Relaxed structures from a DFT study of interstitial H in amorphous In-Ga-Zn oxide (In:Ga:Zn = 1:2:1)

They can include metastable forms and reference structures, such as a clean host or a free molecule. Learned potentials proposed many of the starting structures, and made any amorphous part.

A periodic cell (Ga36HIn18O99Zn18, charge +1), relaxed in r2SCAN:
172
Lattice="12.8322 0 0 0 12.8322 0 0 0 12.8322" pbc="T T T"
Zn 7.551 1.487 0.06
Zn 2.121 2.341 0.084
O 0.49 11.675 0.097
Ga 2.28 12.192 0.07
O 6.779 8.005 0.165
O 11.726 9.142 0.28
O 9.47 7.034 0.419
O 8.76 10.148 0.451
O 10.675 12.438 0.549
O 5.864 10.369 0.643
O 4.514 0.158 0.729
O 7.726 12.516 0.722
O 12.368 6.328 0.768
Ga 10.098 2.764 0.924
O 4.295 8.096 0.857
O 6.35 2.703 0.996
O 4.329 5.282 1.049
O 1.534 3.755 1.153
O 1.599 7.736 1.17
O 2.964 10.755 1.163
O 1.705 0.74 1.421
O 11.772 2.224 1.434
Ga 7.345 9.408 1.398
In 12.483 0.206 1.453
O 7.319 5.503 1.527
Ga 4.649 11.35 1.614
Ga 9.249 11.754 1.559
Zn 5.036 1.615 1.998
In 5.592 6.804 1.971
Ga 2.284 9.262 1.995
Ga 11.79 9.493 2.128
Ga 0.077 3.462 2.209
Ga 7.311 3.771 2.176
Zn 3.172 4.258 2.262
Zn 8.828 6.575 2.281
O 8.976 2.946 2.389
In 0.289 6.59 2.745
O 7.357 8.029 2.729
O 10.567 10.771 2.668
O 0.655 9.821 2.802
O 7.565 10.588 2.938
O 8.789 0.179 2.983
O 3.724 2.567 2.969
O 11.418 7.931 3.012
O 12.091 4.806 3.109
Zn 2.204 1.39 3.186
O 2.051 5.408 3.43
O 4.817 11.098 3.433
O 12.338 0.018 3.5
O 3.21 8.724 3.506
O 5.933 0.785 3.68
Ga 7.27 12.262 3.746
O 0.656 2.551 3.835
O 6.53 3.758 3.82
O 4.855 6.189 3.822
Ga 9.278 1.659 3.961
O 9.533 6.076 3.962
Ga 7.568 9.196 4.214
Ga 11.204 11.564 4.241
Zn 3.021 6.89 4.33
Zn 10.691 4.6 4.525
Ga 10.375 7.633 4.499
O 10.715 2.626 4.592
Ga 4.371 9.552 4.649
Ga 12.127 1.434 4.697
Zn 0.649 9.321 4.739
O 2.368 0.318 4.776
Ga 5.873 5.147 4.91
O 0.865 7.356 4.88
In 4.322 12.588 4.875
Ga 6.195 2.213 5.048
In 1.289 4.236 5.02
O 9.126 8.892 5.04
O 10.299 0.082 5.111
O 8.007 1.869 5.307
O 6.092 9.086 5.296
O 11.822 10.283 5.355
O 7.452 11.689 5.477
O 12.41 4.982 5.949
O 3.831 7.98 5.983
O 4.15 10.799 6.005
O 5.59 3.72 6.097
O 6.622 6.39 6.073
O 5.092 1.092 6.232
O 11.11 7.543 6.162
O 2.736 5.355 6.331
Ga 1.742 0.935 6.429
O 12.726 0.922 6.351
O 2.085 2.767 6.42
O 9.445 4.458 6.534
Ga 12.738 6.773 6.496
O 1.365 9.83 6.528
In 9.148 12.209 6.652
Zn 8.959 2.662 6.829
Ga 5.556 7.73 6.774
Zn 6.683 10.577 6.902
Zn 9.674 8.809 6.956
Zn 8.194 5.82 7.091
Ga 2.812 7.026 7.228
Ga 2.776 10.71 7.222
Zn 11.15 4.506 7.429
In 12.418 10.348 7.431
Ga 2.868 3.964 7.534
O 2.557 12.524 7.529
O 8.627 10.428 7.685
O 9.307 1.086 7.87
Ga 5.925 3.607 7.903
O 1.141 7.117 7.912
O 10.988 11.819 7.936
Ga 5.221 0.62 8.031
O 8.685 7.446 8.1
O 6.225 8.937 8.082
O 4.375 6.858 8.228
In 11.625 0.92 8.284
O 6.03 11.831 8.273
O 6.55 1.927 8.354
O 11.636 3.01 8.483
O 7.082 4.866 8.472
O 11.681 6.024 8.492
O 11.088 9.098 8.494
O 4.268 3.652 8.625
O 3.297 9.972 8.85
O 0.873 1.347 8.953
O 1.802 4.289 9.101
Zn 5.161 10.41 9.248
O 0.659 11.201 9.214
Ga 7.523 8.324 9.327
Ga 0.445 3.023 9.421
In 9.879 10.622 9.422
O 4.099 0.761 9.483
In 10.352 7.276 9.487
In 8.011 1.142 9.62
In 2.174 12.738 9.689
O 8.876 3.027 9.813
In 0.432 5.924 9.829
H 12.698 11.373 9.759
Ga 4.768 6.956 9.996
Ga 7.915 4.553 10.053
O 11.251 1.126 10.447
Zn 3.463 4.008 10.359
O 6.546 7.19 10.377
O 9.015 8.881 10.452
O 9.145 5.846 10.587
Ga 2.553 9.659 10.562
O 8.85 12.213 10.562
In 10.675 3.129 10.812
O 12.59 4.008 10.813
O 6.165 10.033 10.86
O 11.237 11.158 10.946
O 3.919 8.388 11.03
O 4.189 5.634 11.096
O 6.596 0.734 11.245
O 11.63 7.028 11.203
O 2.937 11.323 11.237
O 1.51 6.554 11.444
O 0.936 9.167 11.358
In 4.53 1.009 11.499
Ga 10.38 0.02 11.608
O 6.943 4.515 11.614
O 2.319 0.868 11.687
O 3.91 2.966 11.937
In 7.222 11.494 11.863
Ga 12.529 10.404 11.953
In 7.723 6.37 12.156
O 9.426 1.759 12.341
Ga 5.304 8.961 12.259
Ga 0.307 7.611 12.448
Zn 9.822 8.82 12.374
Zn 5.33 4.145 12.584
Ga 10.895 5.956 12.618
O 10.309 4.238 12.654
In 3.138 6.622 12.701

A periodic cell (Ga36HIn18O99Zn18, charge +1), relaxed in HSE06:
172
Lattice="12.8322 0 0 0 12.8322 0 0 0 12.8322" pbc="T T T"
Zn 7.558 1.483 0.056
Zn 2.137 2.328 0.098
O 6.808 8.03 0.145
O 0.475 11.677 0.099
Ga 2.262 12.184 0.062
O 11.724 9.151 0.284
O 9.464 7.024 0.421
O 8.768 10.145 0.478
O 10.679 12.447 0.544
O 4.529 0.154 0.726
O 5.857 10.364 0.662
O 7.74 12.507 0.706
O 12.37 6.352 0.778
O 4.329 8.06 0.828
Ga 10.106 2.773 0.932
O 6.364 2.703 1.002
O 4.311 5.283 1.037
O 1.524 3.743 1.155
O 1.607 7.752 1.165
O 2.957 10.753 1.155
O 1.693 0.728 1.418
O 11.772 2.222 1.449
Ga 7.337 9.418 1.404
In 12.479 0.208 1.455
O 7.298 5.498 1.538
Ga 9.259 11.754 1.548
Ga 4.637 11.35 1.613
Zn 5.055 1.603 2.004
In 5.582 6.786 1.968
Ga 2.263 9.278 2.006
Ga 11.789 9.495 2.128
Ga 0.079 3.457 2.217
Ga 7.311 3.768 2.188
Zn 3.159 4.259 2.255
Zn 8.798 6.579 2.281
O 8.975 2.944 2.386
In 0.288 6.586 2.747
O 7.332 8.028 2.721
O 10.577 10.78 2.667
O 0.647 9.84 2.808
O 3.72 2.559 2.933
O 8.789 0.173 2.976
O 11.437 7.942 3.026
O 7.549 10.579 2.961
O 12.092 4.808 3.096
Zn 2.202 1.392 3.179
O 2.041 5.401 3.441
O 4.79 11.109 3.433
O 12.331 0.026 3.497
O 3.232 8.722 3.48
O 5.941 0.771 3.696
O 0.657 2.558 3.846
O 6.529 3.747 3.826
O 4.859 6.165 3.812
Ga 7.286 12.255 3.762
O 9.547 6.08 3.945
Ga 9.281 1.651 3.951
Ga 7.557 9.175 4.213
Ga 11.204 11.571 4.238
Zn 3.031 6.894 4.311
Zn 10.697 4.597 4.514
Ga 10.379 7.628 4.497
O 10.716 2.617 4.582
Ga 4.365 9.561 4.638
Ga 12.13 1.435 4.698
Zn 0.626 9.338 4.747
O 2.388 0.333 4.775
O 0.876 7.373 4.85
Ga 5.868 5.133 4.914
In 4.326 12.583 4.886
In 1.302 4.229 5.029
O 9.109 8.858 5.04
O 10.294 0.081 5.107
Ga 6.207 2.198 5.057
O 8.019 1.872 5.297
O 6.082 9.09 5.293
O 11.806 10.303 5.369
O 7.473 11.704 5.493
O 12.435 4.997 5.94
O 3.829 7.965 5.971
O 4.111 10.795 5.989
O 5.613 3.703 6.102
O 6.608 6.379 6.075
O 11.135 7.546 6.15
O 5.103 1.076 6.24
O 12.727 0.923 6.349
O 2.744 5.337 6.338
Ga 1.739 0.93 6.418
O 2.075 2.762 6.43
O 9.469 4.462 6.536
Ga 12.77 6.788 6.453
O 1.34 9.848 6.538
In 9.164 12.219 6.659
Zn 8.991 2.661 6.802
Ga 5.551 7.734 6.764
Zn 6.716 10.576 6.91
Zn 9.688 8.803 6.954
Zn 8.188 5.805 7.088
Ga 2.82 7.01 7.219
Ga 2.76 10.713 7.226
Zn 11.177 4.531 7.429
In 12.408 10.359 7.441
Ga 2.855 3.955 7.545
O 2.538 12.526 7.531
O 8.654 10.439 7.679
O 9.302 1.091 7.872
Ga 5.924 3.588 7.909
O 1.145 7.099 7.884
O 10.992 11.832 7.947
Ga 5.225 0.603 8.04
O 8.709 7.43 8.095
O 6.247 8.926 8.073
O 4.373 6.881 8.226
In 11.631 0.922 8.292
O 6.011 11.81 8.259
O 6.54 1.912 8.38
O 11.647 3.003 8.453
O 7.096 4.833 8.472
O 11.681 6.019 8.539
O 11.085 9.106 8.495
O 4.266 3.65 8.618
O 3.285 9.972 8.847
O 0.855 1.335 8.987
O 1.795 4.278 9.108
Zn 5.159 10.392 9.244
O 0.65 11.207 9.214
Ga 7.543 8.294 9.304
Ga 0.433 3.019 9.411
In 9.879 10.624 9.421
O 4.101 0.731 9.491
In 10.362 7.282 9.498
In 8.024 1.156 9.624
In 2.171 12.738 9.69
In 0.428 5.907 9.846
H 12.695 11.378 9.759
O 8.876 3.031 9.858
Ga 4.76 6.978 9.993
Ga 7.916 4.56 10.064
O 11.23 1.134 10.443
Zn 3.482 4.015 10.357
O 6.535 7.213 10.369
O 9.013 8.886 10.436
O 9.122 5.871 10.585
Ga 2.543 9.66 10.558
O 8.845 12.22 10.559
In 10.676 3.122 10.835
O 12.577 3.997 10.8
O 6.135 10.075 10.884
O 11.23 11.16 10.944
O 3.921 8.407 11.025
O 4.167 5.658 11.079
O 6.594 0.74 11.242
O 11.621 7.032 11.22
O 2.899 11.322 11.229
O 1.501 6.559 11.447
O 0.925 9.171 11.354
In 4.53 1.003 11.497
Ga 10.377 0.018 11.604
O 6.928 4.554 11.613
O 2.336 0.86 11.693
O 3.927 2.957 11.926
In 7.212 11.513 11.856
Ga 12.522 10.407 11.952
In 7.717 6.392 12.145
Ga 5.318 8.965 12.257
O 9.436 1.768 12.357
Zn 9.81 8.816 12.385
Ga 0.307 7.621 12.45
Zn 5.334 4.133 12.601
Ga 10.899 5.965 12.635
O 10.336 4.241 12.661
In 3.139 6.63 12.689

A periodic cell (Ga36HIn18O99Zn18, charge -1), relaxed in r2SCAN:
172
Lattice="12.8322 0 0 0 12.8322 0 0 0 12.8322" pbc="T T T"
Zn 7.533 1.325 0.03
Zn 2.16 2.282 0.072
O 6.784 8.024 0.092
O 11.941 9.047 0.339
O 7.826 12.306 0.448
O 9.53 6.902 0.509
O 8.961 9.977 0.639
O 10.634 12.506 0.602
O 4.589 0.154 0.716
O 12.477 6.256 0.818
O 5.884 10.265 0.814
Ga 10.116 2.713 0.91
O 4.314 8.027 0.882
O 6.405 2.63 0.966
O 4.357 5.219 1.049
O 2.96 10.745 1.142
O 1.556 3.675 1.156
O 1.636 7.756 1.224
In 12.481 0.106 1.403
O 1.692 0.628 1.395
Ga 7.417 9.344 1.368
O 11.778 2.171 1.479
Ga 9.251 11.657 1.547
O 7.314 5.458 1.55
Ga 4.661 11.353 1.584
Zn 5.042 1.614 1.976
In 5.629 6.755 1.96
Ga 2.266 9.288 2.046
Ga 7.329 3.723 2.147
Ga 11.86 9.459 2.109
Ga 0.085 3.431 2.202
Zn 3.181 4.222 2.256
Zn 8.873 6.484 2.28
O 9.01 2.933 2.382
O 7.381 7.961 2.701
O 10.673 10.773 2.671
O 8.658 0.188 2.841
In 0.351 6.583 2.764
O 3.689 2.508 2.94
O 0.682 9.858 2.903
O 7.622 10.55 2.966
O 11.522 7.933 3.102
Zn 2.167 1.322 3.159
O 12.193 4.774 3.197
O 2.111 5.402 3.439
O 4.834 11.155 3.426
O 12.412 0.007 3.491
O 3.264 8.724 3.496
O 5.908 0.804 3.674
Ga 7.21 12.222 3.706
O 0.672 2.529 3.836
O 6.526 3.734 3.789
O 4.899 6.195 3.838
Ga 9.277 1.598 3.887
O 9.578 6.025 3.974
Ga 7.594 9.11 4.173
Ga 11.301 11.534 4.24
Zn 3.058 6.899 4.346
Ga 10.412 7.579 4.513
O 10.686 2.606 4.613
Zn 10.74 4.579 4.563
Ga 4.412 9.601 4.59
Ga 12.125 1.432 4.664
O 2.349 0.311 4.793
Zn 0.561 9.269 4.832
Ga 5.938 5.15 4.893
O 0.905 7.319 4.946
In 4.311 12.62 4.883
O 10.265 0.071 4.95
Ga 6.214 2.204 5.033
In 1.28 4.24 5.007
O 9.133 8.805 5.024
O 6.098 9.076 5.231
O 8.033 1.876 5.258
O 11.818 10.33 5.478
O 7.359 11.834 5.476
O 12.428 4.956 6.011
O 3.816 7.963 5.99
O 4.117 10.799 5.971
O 5.651 3.733 6.082
O 6.671 6.403 6.073
O 5.072 1.124 6.24
O 11.151 7.543 6.187
O 12.675 0.937 6.343
O 2.758 5.326 6.332
Ga 1.692 0.921 6.444
O 2.074 2.749 6.413
O 9.484 4.536 6.561
Ga 12.762 6.748 6.581
O 1.307 9.749 6.628
In 9.147 12.305 6.557
Zn 9.051 2.715 6.696
Ga 5.543 7.73 6.719
Zn 9.769 8.85 6.936
Zn 6.739 10.599 6.858
Zn 8.232 5.899 7.163
Ga 2.764 10.637 7.197
Ga 2.845 6.986 7.254
O 8.7 10.474 7.445
Ga 2.88 3.933 7.523
Zn 11.16 4.52 7.509
O 2.415 12.427 7.514
In 12.462 10.43 7.62
O 9.357 1.172 7.79
Ga 5.955 3.637 7.886
O 10.963 11.875 7.919
Ga 5.249 0.627 8.031
O 1.194 7.07 7.975
O 6.151 8.991 7.966
O 4.423 6.813 8.227
O 8.741 7.543 8.173
O 6.061 11.837 8.248
In 11.642 0.926 8.342
O 6.559 1.95 8.323
O 7.111 4.881 8.485
O 11.73 6.057 8.517
O 11.66 3.022 8.56
O 4.294 3.609 8.597
O 11.053 9.153 8.579
O 3.301 9.9 8.81
O 0.924 1.356 8.879
O 1.853 4.279 9.106
Ga 7.449 8.446 9.204
Zn 5.129 10.463 9.219
In 9.78 10.728 9.341
O 4.068 0.688 9.437
Ga 0.514 3.006 9.432
O 0.506 11.249 9.468
In 8.046 1.258 9.571
In 10.44 7.307 9.592
In 2.119 12.667 9.671
O 8.959 3.085 9.813
In 0.474 5.894 9.918
Ga 4.824 6.922 10.005
Ga 7.958 4.581 10.069
O 8.07 9.864 10.169
Zn 3.516 3.96 10.35
O 6.595 7.258 10.305
O 8.92 12.424 10.439
O 11.357 1.078 10.528
Ga 2.605 9.553 10.53
O 9.201 5.846 10.562
In 10.758 3.102 10.838
O 12.706 3.936 10.864
H 9.683 8.396 10.979
O 4.258 5.574 11.088
O 3.903 8.273 11.058
O 5.558 10.362 11.071
O 6.6 0.74 11.151
O 11.777 6.846 11.227
O 0.929 9.11 11.2
Ga 12.756 10.692 11.181
O 10.919 10.915 11.156
O 2.842 11.255 11.197
In 4.548 0.924 11.463
O 1.555 6.552 11.521
In 7.282 11.386 11.522
Ga 10.34 0.021 11.649
O 7 4.604 11.631
O 2.361 0.832 11.667
O 3.972 2.912 11.919
In 7.849 6.474 12.117
O 9.407 1.759 12.324
Ga 5.231 9.003 12.338
Zn 10.223 9.183 12.281
Zn 5.386 4.128 12.545
Ga 0.327 7.678 12.499
O 10.428 4.184 12.665
Ga 10.976 5.932 12.701
In 3.181 6.58 12.707
O 0.409 11.703 12.654
Ga 2.209 12.11 12.828

A periodic cell (Ga36HIn18O99Zn18, charge -1), relaxed in HSE06:
172
Lattice="12.8322 0 0 0 12.8322 0 0 0 12.8322" pbc="T T T"
Zn 7.539 1.296 0.029
O 6.854 8.094 0.028
Zn 2.176 2.266 0.091
O 11.949 9.053 0.35
O 7.872 12.262 0.388
O 9.518 6.852 0.515
O 10.649 12.509 0.595
O 4.601 0.143 0.711
O 9.017 9.94 0.737
O 12.483 6.279 0.823
O 4.38 7.977 0.843
O 5.869 10.26 0.821
Ga 10.123 2.716 0.914
O 6.42 2.613 0.972
O 4.331 5.213 1.043
O 2.947 10.741 1.139
O 1.538 3.661 1.157
O 1.653 7.766 1.22
In 12.481 0.11 1.408
O 1.682 0.618 1.396
Ga 7.414 9.36 1.365
O 11.773 2.165 1.499
Ga 9.275 11.652 1.537
O 7.278 5.442 1.584
Ga 4.646 11.344 1.582
Zn 5.053 1.597 1.981
In 5.608 6.722 1.983
Ga 2.244 9.3 2.059
Ga 11.855 9.458 2.117
Ga 0.08 3.428 2.21
Ga 7.322 3.707 2.163
Zn 3.158 4.219 2.253
Zn 8.835 6.48 2.281
O 9.007 2.922 2.378
O 7.343 7.959 2.684
O 10.706 10.797 2.678
O 8.658 0.173 2.825
In 0.342 6.577 2.765
O 3.681 2.497 2.906
O 0.675 9.865 2.915
O 7.585 10.542 2.988
O 11.534 7.94 3.117
Zn 2.158 1.327 3.159
O 12.17 4.779 3.168
O 4.787 11.158 3.425
O 12.42 0.027 3.495
O 2.087 5.391 3.45
O 3.283 8.714 3.471
O 5.913 0.781 3.686
Ga 7.23 12.216 3.724
O 6.516 3.713 3.8
O 4.884 6.157 3.845
Ga 9.281 1.585 3.872
O 0.668 2.548 3.852
O 9.582 6.031 3.964
Ga 7.574 9.088 4.165
Ga 11.32 11.549 4.245
Zn 3.051 6.9 4.338
Zn 10.741 4.58 4.548
Ga 10.407 7.577 4.511
O 10.678 2.601 4.614
Ga 4.402 9.606 4.58
Ga 12.127 1.445 4.67
O 2.364 0.33 4.797
Zn 0.54 9.279 4.844
O 10.263 0.072 4.941
Ga 5.926 5.126 4.906
O 0.911 7.331 4.928
In 4.308 12.611 4.889
Ga 6.221 2.182 5.041
In 1.292 4.236 5.026
O 9.109 8.776 5.021
O 8.04 1.871 5.238
O 6.08 9.07 5.222
O 11.808 10.352 5.494
O 7.388 11.843 5.491
O 12.443 4.971 6
O 3.808 7.951 5.985
O 4.081 10.793 5.958
O 5.667 3.708 6.092
O 6.649 6.387 6.08
O 5.082 1.1 6.244
O 11.166 7.551 6.176
O 12.675 0.946 6.344
O 2.761 5.311 6.341
Ga 1.688 0.919 6.439
O 2.066 2.747 6.431
Zn 9.085 2.713 6.649
O 9.496 4.541 6.569
Ga 12.782 6.762 6.551
O 1.284 9.771 6.641
In 9.174 12.311 6.56
Ga 5.535 7.734 6.707
Zn 9.772 8.845 6.932
Zn 6.769 10.607 6.871
Zn 8.22 5.89 7.171
Ga 2.847 6.975 7.25
Ga 2.747 10.645 7.202
O 8.728 10.488 7.443
Ga 2.873 3.928 7.538
Zn 11.177 4.546 7.508
O 2.404 12.434 7.52
In 12.454 10.437 7.636
O 9.36 1.18 7.778
Ga 5.956 3.619 7.895
O 10.973 11.89 7.933
Ga 5.248 0.612 8.039
O 1.193 7.06 7.951
O 6.164 8.988 7.951
O 4.417 6.832 8.227
O 8.75 7.543 8.176
O 6.045 11.822 8.246
O 6.55 1.934 8.342
In 11.646 0.934 8.352
O 11.663 3.022 8.54
O 7.12 4.849 8.492
O 11.732 6.063 8.548
O 4.294 3.611 8.596
O 11.05 9.162 8.585
O 3.284 9.902 8.807
O 0.907 1.351 8.911
O 1.849 4.275 9.114
Ga 7.457 8.45 9.194
Zn 5.116 10.441 9.207
In 9.788 10.732 9.339
O 4.068 0.671 9.445
Ga 0.504 3.014 9.418
O 0.506 11.256 9.471
In 8.062 1.275 9.558
In 10.445 7.314 9.6
In 2.118 12.672 9.676
O 8.954 3.089 9.858
In 0.462 5.891 9.939
Ga 4.818 6.937 10
Ga 7.955 4.589 10.085
O 8.077 9.875 10.151
O 6.588 7.27 10.284
Zn 3.529 3.968 10.352
O 8.924 12.439 10.412
O 11.336 1.092 10.527
Ga 2.598 9.557 10.531
O 9.189 5.865 10.553
In 10.762 3.103 10.845
O 12.693 3.941 10.845
H 9.678 8.406 10.983
O 6.599 0.739 11.139
O 4.245 5.593 11.077
O 3.91 8.292 11.051
O 5.561 10.372 11.06
O 11.773 6.849 11.239
O 0.923 9.12 11.198
Ga 12.757 10.704 11.18
O 10.917 10.926 11.152
O 2.825 11.255 11.192
In 4.55 0.922 11.463
O 1.554 6.566 11.52
In 7.269 11.414 11.457
Ga 10.325 0.033 11.649
O 6.994 4.65 11.64
O 2.38 0.824 11.675
O 3.99 2.904 11.911
In 7.857 6.509 12.096
O 9.409 1.757 12.342
Ga 5.265 9.003 12.322
Zn 10.231 9.22 12.287
Ga 0.332 7.691 12.504
Zn 5.393 4.126 12.561
O 10.466 4.173 12.666
Ga 10.984 5.932 12.713
In 3.187 6.588 12.694
O 0.403 11.716 12.65
Ga 2.201 12.105 12.823

A periodic cell (Ga36HIn18O99Zn18, charge +1), relaxed in r2SCAN:
172
Lattice="12.8322 0 0 0 12.8322 0 0 0 12.8322" pbc="T T T"
Zn 7.548 1.502 0.025
Ga 2.259 12.162 0.009
Zn 2.152 2.322 0.056
O 6.795 7.982 0.138
O 11.858 9.103 0.309
O 9.504 7.087 0.4
O 8.78 10.151 0.457
O 5.879 10.352 0.637
O 4.552 0.145 0.703
O 7.786 12.54 0.685
O 10.62 12.49 0.679
O 12.425 6.305 0.782
O 4.321 8.077 0.822
Ga 10.126 2.742 0.935
O 6.365 2.712 0.972
O 4.338 5.268 1.034
O 1.57 3.721 1.143
O 1.613 7.764 1.235
O 2.922 10.773 1.181
In 12.503 0.141 1.396
O 1.708 0.679 1.379
O 11.807 2.204 1.417
Ga 7.378 9.364 1.362
O 7.349 5.502 1.508
Ga 4.635 11.334 1.579
Ga 9.222 11.694 1.651
In 5.616 6.79 1.935
Zn 5.053 1.607 1.952
Ga 2.237 9.306 2.06
Ga 11.824 9.474 2.103
Ga 0.099 3.457 2.182
Ga 7.328 3.776 2.153
Zn 8.871 6.58 2.236
Zn 3.196 4.252 2.259
O 8.972 2.908 2.372
In 0.323 6.592 2.749
O 7.377 8.017 2.713
O 10.581 10.718 2.719
O 3.741 2.544 2.942
O 0.642 9.872 2.891
O 7.61 10.582 2.913
O 8.753 0.158 3.017
Zn 2.211 1.38 3.118
O 11.485 7.931 3.064
O 12.165 4.785 3.157
O 2.085 5.407 3.431
O 4.871 11.099 3.404
O 3.246 8.739 3.502
O 12.353 12.821 3.462
O 5.928 0.794 3.662
Ga 7.229 12.235 3.744
O 0.683 2.532 3.807
O 6.54 3.764 3.796
O 4.871 6.206 3.798
Ga 9.256 1.653 3.949
O 9.552 6.057 3.928
Ga 7.598 9.176 4.193
Zn 3.036 6.908 4.32
Ga 11.261 11.527 4.266
O 10.709 2.617 4.549
Zn 10.705 4.591 4.52
Ga 10.39 7.604 4.498
Ga 12.123 1.431 4.611
Ga 4.402 9.558 4.643
O 2.373 0.292 4.707
Zn 0.572 9.297 4.834
In 4.331 12.592 4.817
Ga 5.882 5.158 4.881
O 0.901 7.345 4.932
Ga 6.179 2.223 5.016
In 1.272 4.242 4.997
O 9.146 8.87 5.036
O 10.336 0.074 5.105
O 7.989 1.874 5.299
O 6.118 9.092 5.281
O 11.839 10.335 5.501
O 7.438 11.695 5.478
O 12.417 4.958 5.983
O 3.847 7.989 5.984
O 4.152 10.827 5.984
O 5.564 3.726 6.059
O 6.632 6.386 6.058
O 5.051 1.095 6.204
O 11.124 7.508 6.166
Ga 1.751 0.928 6.325
O 12.733 0.986 6.289
O 2.724 5.349 6.333
O 2.064 2.756 6.427
O 9.452 4.45 6.522
Ga 12.755 6.754 6.54
O 1.366 9.769 6.63
In 9.168 12.187 6.615
Zn 8.912 2.672 6.819
Ga 5.568 7.726 6.768
Zn 9.764 8.819 6.949
Zn 6.717 10.564 6.898
Zn 8.215 5.834 7.067
Ga 2.822 7.024 7.222
Ga 2.792 10.701 7.206
Zn 11.135 4.519 7.448
Ga 2.839 3.966 7.534
O 2.359 12.487 7.508
In 12.518 10.403 7.644
O 8.67 10.426 7.654
O 9.306 1.08 7.839
Ga 5.896 3.629 7.863
Ga 5.23 0.623 7.99
O 1.168 7.093 7.954
O 11.013 11.842 8.004
In 11.589 0.963 8.1
O 8.721 7.442 8.071
O 6.25 8.945 8.062
O 4.399 6.85 8.212
O 6.535 1.947 8.305
O 6.12 11.877 8.276
O 7.099 4.842 8.43
O 11.563 2.996 8.529
O 11.705 6.018 8.507
O 11.12 9.105 8.536
O 4.253 3.661 8.611
O 3.372 10.034 8.836
O 1.773 4.258 9.116
O 0.669 1.281 9.17
Zn 5.223 10.453 9.242
Ga 7.543 8.306 9.295
O 4.056 0.724 9.403
Ga 0.399 3.045 9.426
In 9.856 10.62 9.424
In 10.356 7.272 9.503
O 0.629 11.144 9.546
In 7.95 1.105 9.57
In 2.133 12.681 9.669
O 8.849 2.973 9.82
In 0.428 5.963 9.891
Ga 7.891 4.527 10.027
Ga 4.796 6.928 9.985
O 6.584 7.146 10.334
Zn 3.461 3.992 10.358
O 8.997 8.855 10.419
O 9.197 5.751 10.542
Ga 2.636 9.665 10.541
O 8.828 12.251 10.549
H 12.263 0.858 10.598
O 11.302 1.02 10.63
O 12.539 3.991 10.838
O 6.196 10.028 10.85
In 10.6 3.221 10.857
O 3.974 8.376 10.989
O 4.17 5.626 11.084
O 6.571 0.728 11.222
O 11.642 7.029 11.204
O 10.943 10.914 11.203
O 1.033 9.164 11.336
Ga 12.765 10.661 11.259
O 3.069 11.32 11.256
In 4.505 0.961 11.441
O 1.48 6.575 11.517
O 2.332 0.868 11.64
O 6.957 4.54 11.603
Ga 10.244 12.747 11.75
O 3.94 2.938 11.913
In 7.197 11.489 11.885
In 7.807 6.392 12.118
Ga 5.326 8.94 12.239
O 9.45 1.774 12.307
Zn 10.059 9.062 12.315
Ga 0.294 7.733 12.512
Zn 5.339 4.149 12.556
O 0.441 11.797 12.615
O 10.303 4.27 12.724
Ga 10.93 5.999 12.666
In 3.127 6.624 12.712
